Relaxed point defects in BaTeSeSr2Be2O3 (R3)

Each is one defect in a periodic cell, named by the atoms that it adds and removes. Nearby atoms may have rearranged, and its site needn't be the most stable one. Unless it was free, the lattice is the bulk crystal's, which may come from another functional.

Ba in place of one Te atom (Ba7Be12O18Se6Sr12Te5, charge +2), loosely relaxed in r2SCAN:
60
Lattice="4.8449 -8.3916 0 2.4224 1.3986 11.1073 -9.6897 -8.3916 0" pbc="T T T"
Ba -0.035 -8.442 0.01
Ba -2.433 -12.554 0.05
Te -2.52 -6.886 2.043
Te 2.369 -6.861 2.002
Te -4.873 -11.149 2.114
Te -7.409 -7.082 2.051
Te -0.167 -2.749 2.056
Ba -3.15 -3.753 3.037
Sr -4.862 -13.957 3.984
Sr -2.432 -9.76 4.001
Sr -7.299 -9.811 4.054
Sr -5.225 -6.002 4.137
Sr 0.084 -5.588 4.062
Sr 2.737 -9.194 4.18
O 1.56 -11.264 5.51
O -0.858 -12.435 5.602
Be 0.001 -11.156 5.645
Be -2.489 -6.933 5.628
O -3.138 -5.519 5.569
O -3.021 -13.986 5.713
Be -2.401 -12.567 5.746
O -3.301 -11.328 5.739
Be -4.833 -11.201 5.711
O -3.381 -8.185 5.705
O 3.898 -7.2 5.699
O -0.966 -7.12 5.721
O -5.488 -9.821 5.798
O -0.647 -9.781 5.801
Be -0.065 -8.36 5.849
Be -2.431 -4.167 5.838
O -0.907 -4.066 5.821
O 3.956 -4.052 5.766
O 1.512 -2.932 5.782
Be -0.019 -2.81 5.841
Be -4.874 -8.436 5.935
O 1.458 -8.14 5.928
Be -7.34 -7.022 5.877
Be 2.395 -6.924 5.872
O 1.782 -5.549 5.858
Be 2.426 -4.16 5.868
O 1.486 0.133 5.882
Be 4.829 -8.404 6.018
O -5.827 -7.227 6.015
O -0.648 -1.415 5.984
Sr -2.455 -9.765 7.528
Sr -0.028 -5.678 7.544
Sr 4.863 -5.543 7.509
Sr 2.456 -1.397 7.545
Sr 2.283 -9.801 7.579
Sr -4.881 -5.556 7.555
Se -2.49 -4.206 9.105
Se -2.417 -12.548 9.183
Se -4.865 -8.363 9.216
Se 4.767 -8.344 9.155
Se 2.46 -4.245 9.178
Se -0.064 -8.396 9.282
Ba 0.055 -2.841 10.654
Ba 7.187 -6.945 11
Ba -4.834 -11.118 11.059
Ba -2.498 -7 11.076

Ba in place of one Te atom (Ba7Be12O18Se6Sr12Te5, charge +4), loosely relaxed in r2SCAN:
60
Lattice="4.8449 -8.3916 0 2.4224 1.3986 11.1073 -9.6897 -8.3916 0" pbc="T T T"
Ba -9.651 -8.438 0.026
Ba -4.864 -8.447 0.027
Ba 2.429 -4.209 0.001
Te -0.029 -2.839 2.05
Te -4.797 -11.313 2.078
Te 2.245 -7.269 2.111
Te -2.272 -7.214 2.123
Te -7.182 -6.965 2.155
Ba 0.118 -9.874 2.581
Sr -7.226 -9.844 4.043
Sr 0.052 -5.541 4
Sr -4.849 -14.068 4.058
Sr -4.85 -5.719 4.174
Sr -3.065 -9.698 4.264
Sr 3.016 -9.705 4.312
O 1.349 -11.556 4.656
O -0.621 -9.8 5.024
Be -0.04 -11.232 5.307
Be -2.5 -4.183 5.39
Be -0.001 -8.449 5.613
O -1.013 -3.884 5.607
O -0.881 -7.199 5.737
O -3.037 -13.97 5.769
O -0.871 -12.388 5.826
O -5.417 -9.795 5.766
O 1.525 -8.404 5.839
O 3.912 -7.25 5.808
Be 2.372 -7.086 5.814
Be -7.253 -6.972 5.786
Be -2.399 -6.986 5.815
O 1.75 -5.682 5.825
O -3.013 -5.571 5.789
O 3.948 -4.108 5.807
O 1.545 -3.025 5.778
O 1.557 0.169 5.812
Be -2.409 -12.577 5.922
Be -4.876 -11.248 5.881
O -5.738 -7.128 5.934
Be 2.421 -4.282 5.872
Be 0.053 -2.82 5.889
O -3.341 -11.357 6.009
Be 4.914 -8.382 6.049
Be -4.872 -8.374 6.087
O -3.337 -8.174 6.064
O -0.473 -1.42 6.241
Sr -0.174 -5.571 7.433
Sr 4.909 -5.586 7.516
Sr 2.384 -1.372 7.534
Sr -4.791 -5.594 7.622
Sr -2.445 -9.817 7.701
Sr 2.492 -9.711 7.804
Se 2.416 -4.048 9.061
Se -2.453 -12.665 9.262
Se -4.848 -8.448 9.259
Se 0.016 -8.437 9.292
Se -2.405 -4.12 9.316
Se 4.772 -8.387 9.439
Ba 2.373 -6.634 10.629
Ba -0.18 -11.369 10.986
Ba 0.176 -2.923 10.988

Ba in place of one Te atom (Ba7Be12O18Se6Sr12Te5, charge -2), loosely relaxed in r2SCAN:
60
Lattice="4.8449 -8.3916 0 2.4224 1.3986 11.1073 -9.6897 -8.3916 0" pbc="T T T"
Ba -2.28 -12.505 0.047
Ba 2.355 -4.246 0.009
Ba 1.529 -10.296 1.249
Te -4.888 -11.227 2.079
Te 2.309 -7.06 2.098
Te -7.28 -7.012 2.105
Te -0.077 -2.811 2.108
Te -2.541 -7.082 2.162
Sr -4.892 -14.041 3.979
Sr -7.292 -9.823 3.982
Sr -2.319 -9.83 4.011
Sr -0.1 -5.589 4.002
Sr -4.833 -5.501 3.967
Sr 2.452 -9.812 4.376
O -3.07 -14.001 5.711
Be -4.868 -11.21 5.67
O -5.503 -9.81 5.735
O -5.749 -7.158 5.716
O -0.913 -7.162 5.75
Be -7.274 -7.005 5.659
Be -2.447 -7.018 5.713
O 3.934 -4.075 5.688
O 1.521 -2.95 5.745
O 1.509 0.144 5.718
Be -2.437 -12.602 5.797
O -0.909 -12.452 5.812
O -3.341 -11.362 5.753
Be -0.012 -11.201 5.847
Be -4.855 -8.41 5.761
O -3.328 -8.275 5.777
O 3.922 -7.167 5.755
Be 2.391 -6.996 5.812
O -3.075 -5.611 5.771
O 1.748 -5.607 5.755
Be 2.401 -4.212 5.803
O -0.919 -4.042 5.81
Be 0 -2.814 5.841
O -0.651 -9.807 5.855
Be -0.022 -8.407 5.933
Be 4.835 -8.396 5.904
Be -2.448 -4.212 5.934
O 1.507 -11.349 6.035
O 1.515 -8.244 6.009
O -0.622 -1.414 6.017
Sr -2.498 -9.825 7.539
Sr -0.051 -5.66 7.537
Sr -4.868 -5.637 7.524
Sr 4.862 -5.577 7.498
Sr 2.387 -1.367 7.506
Sr 2.403 -9.804 7.844
Se 2.496 -4.136 9.01
Se -2.444 -12.599 9.234
Se -4.907 -8.436 9.238
Se -0.187 -8.425 9.162
Se 4.886 -8.296 9.214
Se -2.523 -4.352 9.176
Ba 2.093 -6.755 10.897
Ba 0.048 -3.222 10.915
Ba -2.419 -15.354 11.078
Ba -2.408 -6.998 11.095

Ba in place of one Te atom (Ba7Be12O18Se6Sr12Te5, charge -4), relaxed in r2SCAN:
60
Lattice="4.8449 -8.3916 0 2.4224 1.3986 11.1073 -9.6897 -8.3916 0" pbc="T T T"
Ba -4.759 -8.374 0.039
Ba 4.782 -8.412 0.025
Ba 2.375 -4.241 0.055
Ba 0.094 -11.071 1.691
Te -4.881 -11.197 2.105
Te -7.266 -7.051 2.098
Te -2.472 -6.983 2.123
Te 2.419 -7.005 2.135
Te 0.018 -2.79 2.134
Sr -4.808 -13.992 3.971
Sr -7.27 -9.799 3.994
Sr -0.067 -5.61 3.976
Sr -2.415 -9.754 4.057
Sr 2.452 -9.812 4.134
Sr -4.889 -5.583 4.054
Be -4.848 -11.197 5.724
Be -7.269 -7.002 5.745
Be 2.42 -6.992 5.737
O 1.772 -5.597 5.734
O 3.947 -4.055 5.709
O 1.527 0.14 5.726
O -3.051 -13.992 5.76
O -3.326 -11.351 5.828
Be 0 -11.191 5.791
O -5.484 -9.797 5.775
O -0.901 -7.146 5.758
O 3.954 -7.132 5.751
Be -2.43 -6.995 5.775
O -3.073 -5.601 5.797
Be 2.415 -4.202 5.793
O -0.898 -4.052 5.766
O 1.527 -2.944 5.771
Be -0.005 -2.804 5.768
Be -2.407 -12.589 5.857
O -0.881 -12.457 5.945
O -0.661 -9.797 5.896
Be -4.846 -8.399 5.883
Be -0.006 -8.404 5.88
Be 4.843 -8.387 5.863
O -3.318 -8.251 5.871
O 1.534 -8.241 5.866
O -5.745 -7.154 5.851
Be -2.435 -4.195 5.879
O -0.634 -1.402 5.871
O 1.535 -11.321 5.952
Sr 4.842 -5.566 7.54
Sr 2.403 -1.379 7.543
Sr -2.414 -9.83 7.622
Sr -4.807 -5.6 7.627
Sr 0.013 -5.603 7.553
Sr 2.412 -9.781 7.69
Se -0.087 -8.334 9.142
Se 4.941 -8.3 9.104
Se 2.464 -4.159 9.111
Se -4.864 -8.427 9.246
Se -2.385 -4.322 9.155
Se -2.47 -12.616 9.256
Ba 2.389 -6.936 10.976
Ba -0.018 -2.786 11.003
Ba 0.116 -11.141 11.082

Ba in place of one Te atom (Ba7Be12O18Se6Sr12Te5, charge +3, atomic moments summing to 0.2 μB), relaxed in r2SCAN:
60
Lattice="4.8449 -8.3916 0 2.4224 1.3986 11.1073 -9.6897 -8.3916 0" pbc="T T T"
Te -0.059 -2.839 2.036
Te -4.891 -11.318 2.057
Te -2.289 -7.232 2.109
Te 2.307 -7.187 2.072
Te -7.239 -7.034 2.131
Ba 0.197 -9.756 2.839
Sr -4.851 -14.057 4.041
Sr -7.234 -9.846 4.034
Sr 0.038 -5.541 4.008
Sr -4.876 -5.669 4.071
Sr -3.067 -9.738 4.219
Sr 3.099 -9.607 4.282
O 1.427 -11.371 4.976
O -0.705 -9.797 5.304
Be -0.041 -11.204 5.474
Be -2.477 -4.144 5.489
O -5.406 -9.806 5.732
Be -0.03 -8.423 5.716
O -0.886 -7.154 5.741
O -3.039 -5.556 5.705
O -0.964 -3.937 5.674
O -3.05 -13.996 5.761
O -0.878 -12.426 5.803
O 1.514 -8.37 5.769
O 3.922 -7.275 5.777
O -5.731 -7.131 5.844
Be 2.383 -7.075 5.785
Be -7.25 -6.991 5.765
Be -2.412 -6.964 5.765
O 1.768 -5.676 5.808
O 3.953 -4.117 5.826
O 1.562 -3.024 5.776
O 1.571 0.145 5.842
Be -2.413 -12.606 5.898
Be -4.873 -11.257 5.861
Be 2.429 -4.282 5.872
Be 0.068 -2.839 5.909
O -3.344 -11.386 5.962
Be -4.867 -8.372 6.016
O -3.335 -8.172 6.001
Be 4.93 -8.392 6.099
O -0.465 -1.438 6.238
Sr -0.128 -5.583 7.47
Sr 4.915 -5.585 7.534
Sr 2.407 -1.42 7.547
Sr -2.397 -9.835 7.619
Sr -4.804 -5.615 7.57
Sr 2.428 -9.788 7.708
Se 2.356 -4.123 9.128
Se -4.85 -8.464 9.213
Se -0.01 -8.424 9.183
Se -2.441 -4.183 9.231
Se -2.405 -12.634 9.256
Se 4.801 -8.383 9.307
Ba 2.372 -6.77 10.658
Ba 0.017 -2.879 11.042
Ba -0.058 -11.285 11.091
Ba -2.466 -7.07 11.1
Ba -7.232 -7.028 11.076
Ba 4.837 -2.835 11.065

Ba in place of one Te atom (Ba7Be12O18Se6Sr12Te5, charge +1, atomic moments summing to 0.4 μB), loosely relaxed in r2SCAN:
60
Lattice="4.8449 -8.3916 0 2.4224 1.3986 11.1073 -9.6897 -8.3916 0" pbc="T T T"
Ba -2.412 -12.586 0.064
Ba 0.006 -8.46 0.056
Te 2.402 -6.816 2.024
Te -4.828 -11.133 2.121
Te -7.394 -7.096 2.083
Te -2.488 -6.822 2.074
Te -0.167 -2.796 2.091
Ba -3.449 -3.546 2.779
Sr -4.852 -13.964 3.966
Sr -7.297 -9.829 4.036
Sr -2.422 -9.72 4.032
Sr 0.018 -5.585 4.041
Sr 2.732 -9.249 4.138
Sr -5.067 -6.022 4.134
O 1.544 -11.281 5.448
O -0.866 -12.441 5.548
Be 0.001 -11.167 5.634
O -3.034 -13.988 5.731
Be -2.404 -12.575 5.726
O -3.304 -11.334 5.747
Be -4.837 -11.204 5.713
O -3.377 -8.206 5.747
O 3.905 -7.19 5.685
Be -2.48 -6.954 5.72
O -3.132 -5.557 5.725
O 3.95 -4.055 5.74
O -5.494 -9.824 5.813
O -0.957 -7.141 5.761
Be -7.334 -7.023 5.84
Be 2.397 -6.935 5.846
O 1.772 -5.561 5.847
Be -2.447 -4.175 5.765
O -0.918 -4.068 5.802
O 1.507 -2.941 5.788
Be -0.026 -2.817 5.813
O 1.49 0.128 5.827
O -0.642 -9.8 5.88
Be -0.052 -8.379 5.878
O 1.472 -8.161 5.907
Be 2.419 -4.173 5.861
O -0.648 -1.417 5.946
Be -4.879 -8.441 5.951
Be 4.829 -8.403 5.982
O -5.821 -7.223 6.004
Sr 2.296 -9.819 7.548
Sr 4.861 -5.542 7.522
Sr -2.458 -9.783 7.563
Sr -4.886 -5.562 7.568
Sr -0.031 -5.648 7.552
Sr 2.436 -1.391 7.554
Se 4.798 -8.325 9.093
Se -2.494 -4.194 9.127
Se -2.42 -12.553 9.214
Se -4.857 -8.346 9.238
Se 2.476 -4.21 9.18
Se -0.047 -8.393 9.293
Ba 0.058 -2.821 10.685
Ba 7.163 -6.973 11.047
Ba -4.85 -11.102 11.074
Ba -2.463 -6.966 11.099

Ba in place of one Te atom (Ba7Be12O18Se6Sr12Te5, charge -1, atomic moments summing to 0.4 μB), loosely relaxed in r2SCAN:
60
Lattice="4.8449 -8.3916 0 2.4224 1.3986 11.1073 -9.6897 -8.3916 0" pbc="T T T"
Ba -2.34 -12.555 0.016
Ba 1.399 -10.367 1.255
Te -4.878 -11.242 2.089
Te 2.286 -7.12 2.093
Te -7.288 -7.018 2.103
Te -0.158 -2.797 2.084
Te -2.523 -7.073 2.182
Sr -4.895 -14.054 3.972
Sr -7.292 -9.822 3.978
Sr -2.327 -9.833 4.016
Sr -0.089 -5.58 4.007
Sr -4.852 -5.506 3.974
Sr 2.495 -9.768 4.423
O -3.063 -13.995 5.7
Be -4.867 -11.21 5.671
O -5.501 -9.808 5.725
O -5.746 -7.155 5.713
O -0.913 -7.16 5.746
Be -7.27 -7 5.654
Be -2.447 -7.014 5.712
O 1.754 -5.605 5.745
O 3.942 -4.078 5.684
O 1.528 -2.953 5.735
O 1.512 0.151 5.724
Be -2.435 -12.594 5.789
O -0.906 -12.441 5.787
O -3.339 -11.354 5.762
Be -0.005 -11.193 5.843
Be -4.855 -8.408 5.761
O -3.327 -8.272 5.771
O 3.921 -7.177 5.759
Be 2.393 -6.992 5.824
O -3.069 -5.605 5.764
Be 2.411 -4.212 5.801
O -0.913 -4.042 5.815
O -0.652 -9.804 5.855
Be -0.027 -8.406 5.938
Be 4.844 -8.397 5.926
Be -2.445 -4.204 5.933
Be 0.01 -2.818 5.852
O 1.513 -11.339 6.036
O 1.506 -8.228 6.042
O -0.599 -1.419 6.065
Sr -0.048 -5.673 7.524
Sr -4.859 -5.628 7.51
Sr 4.896 -5.571 7.491
Sr 2.407 -1.351 7.491
Sr -2.494 -9.815 7.557
Sr 2.402 -9.803 7.845
Se 2.539 -4.109 8.978
Se -2.447 -12.592 9.24
Se -4.904 -8.431 9.249
Se -0.189 -8.434 9.189
Se -2.515 -4.353 9.186
Se 4.891 -8.286 9.255
Ba 2.068 -6.688 10.852
Ba 0.091 -3.285 10.871
Ba -2.403 -15.347 11.07
Ba -2.444 -7.032 11.1
Ba 4.79 -2.834 11.101

Ba in place of one Te atom (Ba7Be12O18Se6Sr12Te5, charge -3, atomic moments summing to 0.4 μB), loosely relaxed in r2SCAN:
60
Lattice="4.8449 -8.3916 0 2.4224 1.3986 11.1073 -9.6897 -8.3916 0" pbc="T T T"
Ba -2.344 -12.514 0.033
Ba -4.795 -8.392 0.04
Ba 4.805 -8.382 0.01
Ba 2.386 -4.246 0.033
Ba 0.376 -11.079 1.661
Te -4.938 -11.212 2.115
Te -7.298 -7.067 2.12
Te -2.454 -6.961 2.122
Te 2.399 -7.029 2.127
Te -0.106 -2.788 2.101
Sr -4.82 -14.003 3.989
Sr -7.298 -9.809 3.989
Sr -2.42 -9.755 4.008
Sr -4.89 -5.594 4.041
Sr -0.077 -5.598 3.985
Sr 2.466 -9.772 4.232
O -3.05 -13.99 5.746
Be -4.85 -11.197 5.703
O -5.488 -9.797 5.75
O -0.907 -7.144 5.745
Be -7.271 -7.001 5.732
O 1.768 -5.59 5.739
O 3.947 -4.058 5.709
O 1.523 0.144 5.723
Be -2.41 -12.587 5.839
O -3.326 -11.348 5.803
Be 0.004 -11.192 5.81
O -0.655 -9.797 5.842
O -3.321 -8.248 5.836
O -5.75 -7.157 5.846
O 3.944 -7.139 5.769
Be -2.437 -6.992 5.753
Be 2.412 -6.983 5.769
O -3.072 -5.593 5.812
Be 2.416 -4.198 5.798
O -0.902 -4.046 5.778
O 1.524 -2.943 5.762
Be -0.004 -2.804 5.799
O -0.884 -12.452 5.917
Be -4.847 -8.4 5.853
Be -0.016 -8.399 5.882
Be 4.845 -8.384 5.898
O 1.523 -8.228 5.921
Be -2.439 -4.187 5.903
O -0.626 -1.402 5.933
O 1.534 -11.312 6.004
Sr -0.007 -5.635 7.533
Sr 4.869 -5.559 7.533
Sr 2.418 -1.371 7.527
Sr -2.429 -9.826 7.597
Sr -4.826 -5.596 7.611
Sr 2.406 -9.775 7.747
Se -0.115 -8.336 9.146
Se 4.956 -8.301 9.116
Se 2.48 -4.174 9.084
Se -4.864 -8.434 9.247
Se -2.392 -4.296 9.193
Se -2.439 -12.581 9.278
Ba 0.086 -2.912 10.874
Ba 2.362 -6.935 10.986

Sr in place of one O atom (Ba6Be12O17Se6Sr13Te6, charge +2), relaxed in r2SCAN:
60
Lattice="4.8449 -8.3916 0 2.4224 1.3986 11.1073 -9.6897 -8.3916 0" pbc="T T T"
Te -2.553 -7.105 2.001
Te -7.224 -6.941 1.989
Te -4.893 -11.262 2.136
Te 0.044 -11.177 2.111
Te 2.349 -6.944 2.099
Te 0.023 -2.783 2.149
Sr 2.383 -4.199 3.698
Sr -2.396 -9.839 4.042
Sr -7.124 -9.381 4.022
Sr -0.484 -5.771 3.982
Sr -4.847 -5.588 3.993
Sr -4.541 -14.201 4.108
Sr 2.42 -9.731 4.093
Be 0.041 -11.198 5.748
O -5.723 -7.217 5.728
O -3.037 -5.623 5.716
Be 0.036 -2.871 5.75
O -0.86 -12.439 5.789
O -3.32 -11.374 5.786
Be -4.853 -11.254 5.75
O 1.568 -11.34 5.806
O -5.502 -9.855 5.802
O -0.596 -9.806 5.785
O -3.32 -8.308 5.837
O -0.943 -7.195 5.849
O 3.928 -7.18 5.761
Be -2.47 -7.051 5.805
Be 2.408 -6.903 5.794
Be -2.409 -4.209 5.843
O -0.872 -4.112 5.758
O 3.95 -4.149 5.76
O 1.58 -3.091 5.785
O -0.576 -1.459 5.843
O 1.502 0.209 5.81
O -2.974 -13.996 5.927
Be -2.382 -12.578 5.903
Be -4.834 -8.466 5.887
Be 0.008 -8.403 5.893
Be 4.82 -8.426 5.876
O 1.524 -8.161 5.862
Be -7.217 -6.991 5.859
Be 2.473 -4.296 6.312
Sr -2.384 -9.834 7.548
Sr -4.835 -5.599 7.524
Sr 2.359 -1.39 7.54
Sr 2.426 -9.79 7.577
Sr -0.072 -5.667 7.577
Sr 4.879 -5.696 7.585
Se 2.414 -4.2 8.98
Se -2.412 -12.604 9.235
Se -4.908 -8.403 9.175
Se -0.011 -8.415 9.241
Se -2.424 -4.221 9.21
Se 4.845 -8.417 9.272
Ba -4.856 -11.196 10.876
Ba -2.478 -7.051 11.014
Ba -2.43 -15.369 11.082
Ba 0.031 -11.169 11.074
Ba 2.384 -7.046 11.087
Ba -0.045 -2.828 11.09

Sr in place of one O atom (Ba6Be12O17Se6Sr13Te6, charge +4), loosely relaxed in r2SCAN:
60
Lattice="4.8449 -8.3916 0 2.4224 1.3986 11.1073 -9.6897 -8.3916 0" pbc="T T T"
Ba -0.087 -8.488 0.024
Ba 4.826 -8.349 0.06
Te -2.637 -7.131 1.955
Te -7.215 -6.918 1.989
Te -4.939 -11.234 2.146
Te -0.011 -11.247 2.087
Te 0.024 -2.855 2.079
Te 2.284 -6.989 2.552
Sr 2.351 -4.095 3.811
Sr -0.718 -5.695 3.873
Sr 2.41 -10.08 3.99
Sr -2.392 -9.846 4.03
Sr -4.854 -5.607 4.011
Sr -4.443 -14.041 4.05
Sr -7.025 -9.292 4.075
Be 2.607 -7.399 5.187
O 3.983 -7.116 5.637
O 1.539 -8.255 5.696
O -5.719 -7.26 5.725
O -2.979 -5.647 5.704
O -0.844 -12.468 5.826
O -3.31 -11.399 5.752
O 1.564 -11.383 5.846
Be -4.822 -11.249 5.796
Be 0.037 -11.223 5.78
O -0.603 -9.833 5.778
Be 0.016 -8.44 5.782
Be 4.84 -8.405 5.805
O -0.882 -7.192 5.762
Be -2.427 -7.083 5.794
O -0.841 -4.086 5.765
O 3.922 -4.143 5.807
Be 0.024 -2.808 5.802
O -0.613 -1.411 5.795
O -2.955 -13.995 5.924
Be -2.359 -12.585 5.914
O -5.497 -9.878 5.929
O -3.293 -8.324 5.873
Be -7.204 -6.982 5.857
Be -2.392 -4.229 5.909
O 1.571 -3.006 5.864
O 1.509 0.224 5.858
Be -4.807 -8.487 5.953
Be 2.666 -3.763 6.58
Sr -4.828 -5.62 7.54
Sr -2.369 -9.869 7.557
Sr 2.398 -9.763 7.56
Sr -0.193 -5.692 7.611
Sr 4.925 -5.749 7.574
Sr 2.341 -1.13 7.695
Se 2.42 -4.187 8.778
Se -4.934 -8.384 9.238
Se -0.014 -8.393 9.224
Se -2.447 -4.229 9.165
Se -2.456 -12.642 9.256
Se 4.794 -8.358 9.335
Ba -4.842 -11.18 10.885
Ba -0.017 -11.173 11.033
Ba -2.522 -7.073 10.988
Ba -0.122 -2.829 11.046

Sr in place of one O atom (Ba6Be12O17Se6Sr13Te6, charge +3, atomic moments summing to 0.4 μB), loosely relaxed in r2SCAN:
60
Lattice="4.8449 -8.3916 0 2.4224 1.3986 11.1073 -9.6897 -8.3916 0" pbc="T T T"
Ba 4.83 -8.363 0.034
Te -2.586 -7.12 1.965
Te -7.207 -6.94 1.983
Te 0.021 -11.209 2.093
Te 0.044 -2.814 2.142
Te -4.93 -11.287 2.173
Te 2.311 -6.954 2.207
Sr 2.343 -4.217 3.849
Sr -0.597 -5.756 3.902
Sr -4.502 -14.153 4.05
Sr 2.414 -9.854 4.035
Sr -2.404 -9.846 4.029
Sr -7.094 -9.37 4.024
Sr -4.846 -5.6 3.989
Be 2.452 -7.107 5.623
Be 0.039 -11.218 5.746
O -5.723 -7.233 5.727
O 3.943 -7.137 5.72
O -3.001 -5.635 5.692
O -0.848 -4.095 5.746
O -0.85 -12.463 5.791
O -3.313 -11.382 5.775
O 1.567 -11.363 5.801
Be -4.835 -11.242 5.776
O -5.503 -9.859 5.845
O -0.614 -9.834 5.776
Be -0.005 -8.439 5.848
Be 4.817 -8.41 5.84
O -3.311 -8.315 5.846
O 1.52 -8.245 5.809
O -0.918 -7.206 5.796
Be -2.452 -7.07 5.788
Be -7.214 -6.982 5.826
Be -2.394 -4.217 5.844
O 3.938 -4.136 5.826
Be 0.026 -2.827 5.789
O -0.607 -1.427 5.826
O 1.493 0.227 5.801
O -2.971 -13.991 5.892
Be -2.369 -12.58 5.889
Be -4.824 -8.472 5.9
O 1.573 -3.014 5.878
Be 2.601 -3.925 6.561
Sr -4.821 -5.61 7.523
Sr -2.386 -9.853 7.552
Sr 2.408 -9.819 7.578
Sr -0.133 -5.683 7.564
Sr 4.952 -5.717 7.588
Sr 2.365 -1.191 7.618
Se 2.435 -4.196 8.829
Se -2.418 -12.625 9.242
Se -4.912 -8.401 9.212
Se -0.007 -8.407 9.219
Se -2.416 -4.234 9.194
Se 4.82 -8.393 9.289
Ba -4.837 -11.205 10.92
Ba -2.498 -7.077 11.001
Ba 0.009 -11.175 11.061
Ba 2.37 -7.072 11.103
Ba -0.083 -2.825 11.083

Sr in place of one Se atom (Ba6Be12O18Se5Sr13Te6, charge +2), loosely relaxed in r2SCAN:
60
Lattice="4.8449 -8.3916 0 2.4224 1.3986 11.1073 -9.6897 -8.3916 0" pbc="T T T"
Sr 2.493 -9.762 0.315
Te 0.124 -11.115 1.929
Te 2.428 -7.067 1.932
Te -0.042 -2.748 1.928
Te -4.874 -11.249 2.063
Te -2.52 -7.072 2.203
Te -7.145 -6.875 2.15
Sr 0.011 -5.572 3.938
Sr -4.842 -13.985 4.016
Sr -2.426 -9.863 4.012
Sr -7.239 -9.762 3.979
Sr -4.835 -5.539 4.022
Sr 2.444 -9.789 4.122
Be -2.414 -7.003 5.644
O -0.901 -12.418 5.729
Be -4.85 -11.189 5.704
Be -0.002 -11.18 5.734
O -5.478 -9.788 5.723
O -0.622 -9.784 5.722
O -3.305 -8.25 5.712
O -5.728 -7.138 5.724
O -0.881 -7.138 5.652
Be -7.256 -6.991 5.713
Be 2.427 -6.986 5.731
O -3.035 -5.597 5.734
O 1.788 -5.593 5.667
O -0.893 -4.029 5.673
O 1.535 -2.941 5.688
Be 0.012 -2.789 5.717
O -3.056 -13.99 5.766
Be -2.428 -12.59 5.812
O -3.327 -11.348 5.76
O 1.525 -11.342 5.79
Be -4.834 -8.389 5.76
Be 0.004 -8.385 5.766
Be 4.855 -8.385 5.837
O 1.537 -8.236 5.798
O 3.955 -7.141 5.781
Be -2.416 -4.196 5.787
Be 2.422 -4.194 5.758
O 3.95 -4.048 5.765
O -0.625 -1.395 5.847
O 1.535 0.151 5.771
Sr -0.039 -5.619 7.397
Sr -2.433 -9.772 7.47
Sr -4.827 -5.602 7.456
Sr 4.865 -5.562 7.503
Sr 2.446 -1.416 7.467
Sr 2.396 -9.796 7.557
Se -2.378 -12.508 9.174
Se -4.822 -8.404 9.172
Se -0.082 -8.367 9.17
Se -2.482 -4.293 9.194
Se 2.371 -4.211 9.153
Ba -4.844 -11.194 10.994
Ba 0.006 -11.119 11.043
Ba 1.947 -6.806 11.015
Ba -6.722 -6.64 11.023
Ba -0.12 -3.325 11.03
Ba -2.478 -7.098 11.083

Sr in place of one Se atom (Ba6Be12O18Se5Sr13Te6, charge +4), loosely relaxed in r2SCAN:
60
Lattice="4.8449 -8.3916 0 2.4224 1.3986 11.1073 -9.6897 -8.3916 0" pbc="T T T"
Ba -9.398 -8.203 0.069
Ba -2.336 -4.476 0.185
Ba -0.228 -7.886 0.283
Te 0.098 -10.964 1.607
Te -4.807 -11.105 2.039
Te 2.516 -6.886 1.995
Te -0.014 -2.717 1.997
Te -7.16 -6.919 2.089
Te -2.485 -6.94 2.331
Sr 2.305 -9.735 3.578
Sr -4.773 -13.855 3.839
Sr -2.421 -9.815 3.943
Sr -7.314 -9.773 3.976
Sr -4.846 -5.586 3.986
Sr 0.19 -5.463 4.104
O 1.437 -11.562 5.044
Be -0.055 -11.278 5.345
Be -4.845 -11.157 5.55
Be -2.427 -4.285 5.5
O -0.945 -12.461 5.627
O -5.474 -9.775 5.625
O 1.696 -8.333 5.611
Be -2.348 -7.045 5.649
O 3.93 -4.008 5.602
O -3.126 -14.004 5.684
Be -2.459 -12.618 5.725
O -3.335 -11.355 5.72
O -0.473 -9.838 5.663
Be -4.826 -8.38 5.714
Be 0.128 -8.395 5.675
O -3.28 -8.273 5.69
O -5.789 -7.17 5.721
O -0.796 -7.167 5.709
Be -7.331 -7.012 5.718
O -2.999 -5.66 5.749
Be 2.427 -4.228 5.827
O 1.488 -3.001 5.768
O 1.9 -5.676 5.935
O -1.003 -3.851 5.859
O 1.405 0.151 5.895
Be 2.469 -7.097 6.147
Be 0.034 -2.768 6.188
Be 4.861 -8.449 6.481
Sr 1.946 -10.365 7.015
O 3.827 -7.369 6.97
O -0.361 -1.482 7.055
Sr -2.354 -9.802 7.412
Sr 2.614 -1.474 7.417
Sr -4.846 -5.665 7.459
Sr -0.075 -5.576 7.539
Sr 4.907 -5.182 7.46
Sr 3.503 -8.699 9.037
Se 0.458 -8.344 9.097
Se -2.348 -12.566 9.167
Se -4.783 -8.345 9.174
Se 2.447 -4.097 9.213
Se -2.349 -4.05 9.27
Ba -4.768 -11.066 11.048
Ba 0.008 -11.137 11.025
Ba -2.41 -6.96 11.08
